Relaxed structures: P212121 Ag2GeO3(010) on R-3 CaMgC2O6(10-11)

1 cell of Ag2GeO3(010) on 2 of CaMgC2O6(10-11), with [100] along [1-210]; the film is strained by +3.8% and +3.2% in the plane and −5.8% along its normal. The learned potential PET-MAD placed the film on the substrate, for up to three pairs of terminations. DFT then relaxed up to 6 Å on each side of the interface, with the rest of the substrate held and the rest of the film rigid, and the same atoms of each slab alone.

The interface (28 Ag, 20 C, 10 Ca, 14 Ge, 10 Mg and 102 O atoms), relaxed in r2SCAN+rVV10:
184
Lattice="4.7992 0 0 0 10.8837 0 0 0 57.6" pbc="T T F"
O 4.601 6.49 6.722
Ca 2.394 5.695 7.04
O 1.514 3.619 7.107
O 3.517 2.691 7.51
C 0.131 7.304 7.651
O 1.379 7.641 7.736
C 2.294 2.821 7.782
O 4.086 7.708 8.535
O 1.741 2.249 8.804
Mg 0.091 3.424 8.756
Mg 2.429 8.933 8.891
O 0.888 10.18 8.855
O 3.446 4.984 8.963
O 1.296 5.102 9.508
O 3.596 10.374 9.599
C 0.078 10.407 9.788
C 2.531 5.1 9.858
O 4.251 2.74 10.6
O 1.898 8.053 10.636
Ca 2.422 1.189 10.724
Ca 4.796 6.663 10.752
O 0.504 10.729 10.976
O 2.881 5.322 11.056
C 4.783 2.986 11.743
C 2.4 8.382 11.775
O 1.261 2.995 11.871
O 3.675 8.405 11.907
O 3.17 0.282 12.828
O 4.029 3.195 12.768
Mg 2.4 4.459 12.798
O 0.77 5.724 12.828
O 1.63 8.637 12.768
Mg 0 9.901 12.798
O 1.119 0.507 13.684
O 3.518 5.949 13.684
C 2.4 0.529 13.833
C 0 5.97 13.833
O 1.889 3.688 14.642
O 4.288 9.13 14.642
Ca 0 2.268 14.808
Ca 2.4 7.709 14.808
O 2.91 0.847 14.974
O 0.511 6.289 14.974
C 2.4 4.006 15.783
C 0 9.448 15.783
O 3.68 4.028 15.932
O 1.281 9.47 15.932
Mg 2.4 0.076 16.817
O 0.77 1.34 16.848
O 1.63 4.253 16.787
Mg 0 5.518 16.817
O 3.17 6.782 16.848
O 4.029 9.695 16.787
O 3.518 1.565 17.703
O 1.119 7.007 17.703
C 0 1.587 17.852
C 2.4 7.029 17.852
O 4.288 4.746 18.661
O 1.889 10.188 18.661
Ca 2.4 3.326 18.827
Ca 0 8.767 18.827
O 0.511 1.905 18.993
O 2.91 7.347 18.993
C 0 5.064 19.802
C 2.4 10.506 19.802
O 1.281 5.086 19.951
O 3.68 10.528 19.951
Mg 0 1.134 20.837
O 4.029 5.311 20.806
Mg 2.4 6.576 20.837
O 1.63 10.753 20.806
O 3.17 2.398 20.867
O 0.77 7.84 20.867
O 1.122 2.62 21.707
O 3.535 8.086 21.752
C 2.398 2.641 21.87
C 0.013 8.1 21.869
O 4.285 0.338 22.658
O 1.907 5.754 22.651
Ca 0.014 4.324 22.835
Ca 2.386 9.905 22.891
O 2.884 2.956 23.017
O 0.552 8.413 23
C 4.745 0.677 23.818
C 2.403 6.07 23.787
O 1.215 0.749 23.979
O 3.681 6.083 23.962
Mg 4.795 7.589 24.745
O 3.93 0.896 24.775
O 1.629 6.329 24.77
O 3.146 8.777 24.856
Mg 2.3 2.182 24.955
O 0.712 3.623 25.082
O 3.383 3.72 25.749
C 4.599 4.125 25.837
C 2.414 8.434 25.851
O 1.173 8.737 25.91
O 0.041 5.108 26.639
O 2.078 1.334 26.755
O 2.984 7.756 26.818
Ca 2.36 5.425 26.893
Ag 3.899 10.831 26.916
O 0.065 2.778 28.217
Ge 1.297 1.518 28.25
Ag 1.937 9.109 28.357
O 0.559 10.872 28.741
O 2.916 4.689 29.156
Ge 3.723 3.159 29.511
O 2.461 1.895 29.565
Ag 4.198 6.348 29.596
O 0.574 8.063 29.904
Ag 3.759 10.39 30.079
O 4.57 3.095 31.028
Ag 1.367 4.818 31.089
Ag 0.848 1.121 31.399
Ge 1.398 8.407 31.383
O 2.146 9.993 31.479
O 2.626 7.125 31.604
O 0.238 8.36 32.738
O 4.625 5.545 32.888
Ag 3.307 3.742 32.959
Ge 3.798 7.088 32.961
Ag 3.643 10.724 33.097
O 2.144 1.907 33.167
O 2.928 7.352 34.431
Ag 1.43 5.281 34.497
Ge 1.276 1.644 34.638
Ag 1.765 9.185 34.637
O 0.449 0.1 34.711
O 0.039 2.917 34.859
O 2.436 1.721 36.007
O 2.855 4.537 36.149
Ge 3.678 2.992 36.227
Ag 4.168 6.334 36.223
O 0.529 8.164 36.43
Ag 3.831 10.24 36.365
O 4.551 2.735 37.697
Ag 1.245 4.799 37.757
Ag 0.907 0.895 37.902
Ge 1.399 8.433 37.899
O 2.224 9.977 37.97
O 2.638 7.16 38.122
O 0.238 8.36 39.266
O 4.625 5.545 39.416
Ag 3.307 3.742 39.488
Ge 3.798 7.088 39.49
Ag 3.643 10.724 39.626
O 2.144 1.907 39.696
Ag 1.43 5.281 41.026
O 2.928 7.352 40.959
O 0.449 0.1 41.239
Ge 1.276 1.644 41.167
Ag 1.765 9.185 41.166
O 0.039 2.917 41.388
O 2.436 1.721 42.535
O 2.855 4.537 42.677
Ge 3.678 2.992 42.756
Ag 4.168 6.334 42.752
Ag 3.831 10.24 42.894
O 0.529 8.164 42.959
O 4.551 2.735 44.226
Ag 1.245 4.799 44.286
Ag 0.907 0.895 44.43
Ge 1.399 8.433 44.428
O 2.224 9.977 44.499
O 2.638 7.16 44.651
O 0.249 8.313 45.785
O 4.483 5.478 45.892
Ag 3.248 3.557 45.999
Ge 3.787 7.089 46.019
Ag 3.646 10.749 46.214
O 2.034 1.787 46.354
Ag 1.266 5.006 47.285
O 3.037 7.415 47.551
Ag 1.788 9.132 47.74
Ge 1.163 1.454 47.828
O 0.442 10.759 47.809
O 4.642 2.668 47.98
O 2.666 4.522 48.851
Ag 4.225 6.192 49.026
O 2.219 1.698 49.239
Ge 3.457 2.95 49.297
Ag 1.041 4.263 50.227
O 4.132 3.293 50.842

The strained slab of P212121 Ag2GeO3(010) alone (28 Ag, 14 Ge and 42 O atoms), relaxed in r2SCAN+rVV10:
84
Lattice="4.7992 0 0 0 10.8837 0 0 0 38.4" pbc="T T F"
O 1.744 1.369 7.059
Ag 3.446 0.349 7.658
Ge 1.068 1.681 8.608
O 4.632 2.934 8.67
Ag 1.824 9.312 8.859
O 0.287 0.112 9.047
O 2.256 1.948 9.927
Ge 3.575 3.162 10.084
O 2.853 4.74 10.102
Ag 4.196 6.374 10.174
O 0.652 8.095 10.346
Ag 3.676 10.482 10.584
O 4.451 2.829 11.55
Ag 1.253 4.755 11.685
Ag 0.859 1.052 11.895
Ge 1.398 8.412 11.881
O 2.11 10.02 11.993
O 2.658 7.183 12.108
O 0.247 8.345 13.243
O 4.634 5.529 13.393
Ag 3.316 3.726 13.465
Ge 3.807 7.072 13.467
Ag 3.652 10.709 13.603
O 2.153 1.892 13.673
O 2.937 7.336 14.936
Ag 1.439 5.266 15.002
Ge 1.285 1.628 15.143
Ag 1.774 9.169 15.142
O 0.458 0.085 15.216
O 0.048 2.901 15.364
O 2.445 1.706 16.512
Ge 3.687 2.976 16.733
O 2.864 4.521 16.654
Ag 4.177 6.319 16.729
O 0.538 8.148 16.936
Ag 3.84 10.224 16.871
O 4.56 2.719 18.203
Ag 1.254 4.783 18.263
Ag 0.916 0.879 18.407
Ge 1.408 8.417 18.404
O 2.233 9.961 18.476
O 2.647 7.145 18.628
O 0.247 8.345 19.772
O 4.634 5.529 19.922
Ag 3.316 3.726 19.994
Ge 3.807 7.072 19.996
Ag 3.652 10.709 20.132
O 2.153 1.892 20.201
Ag 1.439 5.266 21.531
O 2.937 7.336 21.465
O 0.458 0.085 21.745
Ge 1.285 1.628 21.672
Ag 1.774 9.169 21.671
O 0.048 2.901 21.893
O 2.445 1.706 23.041
O 2.864 4.521 23.183
Ge 3.687 2.976 23.261
Ag 4.177 6.319 23.258
Ag 3.84 10.224 23.399
O 0.538 8.148 23.464
O 4.56 2.719 24.731
Ag 1.254 4.783 24.792
Ag 0.916 0.879 24.936
Ge 1.408 8.417 24.933
O 2.233 9.961 25.005
O 2.647 7.145 25.156
O 0.259 8.298 26.29
O 4.492 5.463 26.398
Ag 3.257 3.541 26.505
Ge 3.796 7.073 26.524
Ag 3.655 10.733 26.719
O 2.043 1.771 26.86
Ag 1.275 4.991 27.791
O 3.046 7.399 28.057
Ag 1.798 9.116 28.245
Ge 1.172 1.438 28.333
O 0.451 10.743 28.314
O 4.651 2.653 28.485
O 2.675 4.507 29.357
Ag 4.234 6.176 29.532
O 2.228 1.683 29.745
Ge 3.466 2.934 29.803
Ag 1.05 4.247 30.733
O 4.141 3.277 31.348

The interface (28 Ag, 20 C, 10 Ca, 14 Ge, 10 Mg and 102 O atoms), relaxed in r2SCAN+rVV10:
184
Lattice="4.7992 0 0 0 10.8837 0 0 0 57.6" pbc="T T F"
O 4.601 6.49 7.207
Ca 2.394 5.695 7.526
O 1.514 3.619 7.592
O 3.517 2.691 7.995
C 0.131 7.304 8.136
O 1.379 7.641 8.221
C 2.294 2.821 8.268
O 4.086 7.708 9.02
Mg 0.091 3.424 9.241
O 1.741 2.249 9.289
O 0.888 10.18 9.34
O 3.446 4.984 9.448
Mg 2.429 8.933 9.377
O 1.296 5.102 9.994
O 3.596 10.374 10.085
C 2.531 5.1 10.344
C 0.078 10.407 10.274
O 4.251 2.74 11.085
O 1.898 8.053 11.121
Ca 2.422 1.189 11.21
Ca 4.796 6.663 11.237
O 2.881 5.322 11.542
O 0.504 10.729 11.461
C 4.783 2.986 12.229
C 2.4 8.382 12.261
O 1.261 2.995 12.357
O 3.675 8.405 12.393
O 3.17 0.282 13.314
O 4.029 3.195 13.253
Mg 2.4 4.459 13.284
O 0.77 5.724 13.314
O 1.63 8.637 13.253
Mg 0 9.901 13.284
O 1.119 0.507 14.169
O 3.518 5.949 14.169
C 2.4 0.529 14.318
C 0 5.97 14.318
O 1.889 3.688 15.127
O 4.288 9.13 15.127
Ca 0 2.268 15.293
Ca 2.4 7.709 15.293
O 2.91 0.847 15.459
O 0.511 6.289 15.459
C 2.4 4.006 16.268
C 0 9.448 16.268
O 3.68 4.028 16.417
O 1.281 9.47 16.417
Mg 2.4 0.076 17.303
O 0.77 1.34 17.333
O 1.63 4.253 17.273
Mg 0 5.518 17.303
O 3.17 6.782 17.333
O 4.029 9.695 17.273
O 3.518 1.565 18.188
O 1.119 7.007 18.188
C 0 1.587 18.338
C 2.4 7.029 18.338
O 4.288 4.746 19.147
O 1.889 10.188 19.147
Ca 2.4 3.326 19.312
Ca 0 8.767 19.312
O 0.511 1.905 19.478
O 2.91 7.347 19.478
C 0 5.064 20.287
C 2.4 10.506 20.287
O 1.281 5.086 20.436
O 3.68 10.528 20.436
Mg 0 1.134 21.322
O 4.029 5.311 21.292
Mg 2.4 6.576 21.322
O 1.63 10.753 21.292
O 3.17 2.398 21.352
O 0.77 7.84 21.352
O 1.126 2.626 22.193
O 3.534 8.109 22.234
C 2.4 2.675 22.332
C 0.013 8.106 22.359
O 1.971 5.782 23.141
O 4.257 0.376 23.208
Ca 0.065 4.394 23.281
O 2.892 3.06 23.462
O 0.55 8.408 23.488
Ca 2.374 9.876 23.475
C 2.531 6.128 24.239
C 4.708 0.744 24.368
O 3.804 6.134 24.363
O 1.191 0.798 24.527
Mg 2.334 2.249 25.217
O 1.795 6.426 25.246
O 3.913 1.018 25.317
Mg 0.118 7.612 25.339
O 0.648 3.533 25.473
O 3.325 8.821 25.497
O 1.236 9.174 26.125
O 3.369 3.58 26.34
C 2.415 8.858 26.38
C 4.647 3.553 26.494
Ca 1.902 5.275 27.191
O 0.043 6.679 27.159
O 0.363 3.616 27.663
O 2.707 8.562 27.661
Ge 3.951 7.403 28.428
O 2.902 6.138 29.032
Ag 3.442 10.502 29.028
O 2.289 1.491 29.197
Ag 3.701 3.242 29.356
O 4.545 8.503 29.629
Ag 1.988 5.13 30.645
Ag 1.628 8.926 30.589
Ge 1.444 1.692 30.682
O 0.201 0.414 30.855
O 0.718 3.265 30.937
O 2.597 1.496 32.053
Ag 4.319 7.72 32.087
Ge 3.85 0.247 32.218
O 3.06 9.557 32.158
Ag 3.963 3.831 32.407
O 0.722 5.939 32.404
O 4.715 0.481 33.688
Ag 1.41 9.3 33.748
Ag 1.071 2.32 33.893
Ge 1.563 5.666 33.89
O 2.388 4.123 33.961
O 2.803 6.939 34.113
O 0.402 5.739 35.257
O 4.789 8.555 35.407
Ge 3.962 7.011 35.481
Ag 3.471 10.357 35.479
Ag 3.807 3.375 35.617
O 2.308 1.308 35.687
O 3.092 6.748 36.95
Ag 1.594 8.818 37.016
Ge 1.44 1.572 37.158
O 0.613 3.115 37.23
Ag 1.929 4.914 37.157
O 0.203 0.299 37.379
O 2.6 1.494 38.526
Ge 3.842 0.224 38.747
Ag 4.332 7.765 38.743
O 3.019 9.563 38.668
Ag 3.995 3.859 38.885
O 0.693 5.936 38.95
O 4.715 0.481 40.217
Ag 1.41 9.3 40.277
Ag 1.071 2.32 40.421
Ge 1.563 5.666 40.419
O 2.388 4.123 40.49
O 2.803 6.939 40.642
O 0.402 5.739 41.786
O 4.789 8.555 41.936
Ge 3.962 7.011 42.01
Ag 3.471 10.357 42.008
Ag 3.807 3.375 42.146
O 2.308 1.308 42.215
O 3.092 6.748 43.479
Ag 1.594 8.818 43.545
Ge 1.44 1.572 43.687
Ag 1.929 4.914 43.685
O 0.613 3.115 43.759
O 0.203 0.299 43.907
O 2.6 1.494 45.055
O 3.019 9.563 45.197
Ge 3.842 0.224 45.276
Ag 4.332 7.765 45.272
Ag 3.995 3.859 45.413
O 0.693 5.936 45.479
O 4.775 0.494 46.705
Ag 1.129 2.284 46.932
Ag 1.472 9.261 46.872
O 2.318 4.099 47.031
Ge 1.495 5.644 46.97
O 2.72 6.918 47.182
O 0.276 5.683 48.312
O 4.723 8.498 48.405
Ge 3.869 6.996 48.566
Ag 3.683 10.375 48.643
Ag 3.989 3.435 48.665
O 2.781 1.45 48.828
Ge 1.45 1.444 49.921
O 2.922 6.8 50.007
Ag 1.796 8.819 49.986
Ag 1.98 4.851 50.161
O 0.867 3.004 50.334
O 0.822 10.817 50.346

The strained slab of P212121 Ag2GeO3(010) alone (28 Ag, 14 Ge and 42 O atoms), relaxed in r2SCAN+rVV10:
84
Lattice="4.7992 0 0 0 10.8837 0 0 0 34.56" pbc="T T F"
O 4.656 5.389 6.553
O 4.595 8.447 6.552
Ag 3.472 10.298 6.715
O 2.518 1.355 6.866
Ag 3.671 3.37 6.893
Ge 4.011 6.893 6.979
O 2.649 6.907 8.027
Ag 1.772 4.936 8.224
Ag 1.46 8.898 8.225
Ge 1.589 1.557 8.317
O 0.734 3.06 8.474
O 0.382 0.24 8.554
O 2.741 1.474 9.692
O 3.144 9.534 9.83
Ge 3.965 0.199 9.898
Ag 4.327 7.718 9.937
Ag 3.992 3.835 9.997
O 0.687 5.937 10.158
O 4.77 0.482 11.39
Ag 1.464 9.302 11.451
Ag 1.126 2.322 11.595
Ge 1.618 5.668 11.592
O 2.443 4.124 11.664
O 2.858 6.941 11.815
O 0.457 5.74 12.96
O 0.045 8.556 13.11
Ge 4.018 7.013 13.184
Ag 3.526 10.359 13.182
Ag 3.862 3.377 13.319
O 2.363 1.31 13.389
O 3.147 6.749 14.653
Ag 1.649 8.819 14.719
Ge 1.496 1.573 14.86
O 0.668 3.117 14.933
Ag 1.984 4.916 14.859
O 0.258 0.3 15.081
O 2.655 1.496 16.229
Ge 3.897 0.225 16.449
Ag 4.387 7.766 16.445
O 3.074 9.564 16.371
Ag 4.05 3.861 16.587
O 0.748 5.937 16.652
O 4.77 0.482 17.919
Ag 1.464 9.302 17.98
Ag 1.126 2.322 18.124
Ge 1.618 5.668 18.121
O 2.443 4.124 18.192
O 2.858 6.941 18.344
O 0.457 5.74 19.488
O 0.045 8.556 19.639
Ge 4.018 7.013 19.712
Ag 3.526 10.359 19.71
Ag 3.862 3.377 19.848
O 2.363 1.31 19.918
O 3.147 6.749 21.182
Ag 1.649 8.819 21.248
Ge 1.496 1.573 21.389
Ag 1.984 4.916 21.388
O 0.668 3.117 21.462
O 0.258 0.3 21.61
O 2.655 1.496 22.757
O 3.074 9.564 22.9
Ge 3.897 0.225 22.978
Ag 4.387 7.766 22.974
Ag 4.05 3.861 23.116
O 0.748 5.937 23.181
O 0.03 0.495 24.408
Ag 1.185 2.285 24.634
Ag 1.527 9.263 24.574
O 2.373 4.101 24.734
Ge 1.55 5.646 24.672
O 2.775 6.92 24.885
O 0.331 5.684 26.014
O 4.778 8.5 26.108
Ge 3.924 6.998 26.268
Ag 3.738 10.376 26.345
Ag 4.044 3.436 26.368
O 2.836 1.451 26.53
Ge 1.505 1.446 27.624
O 2.977 6.802 27.709
Ag 1.851 8.82 27.688
Ag 2.035 4.853 27.863
O 0.922 3.005 28.037
O 0.877 10.819 28.049
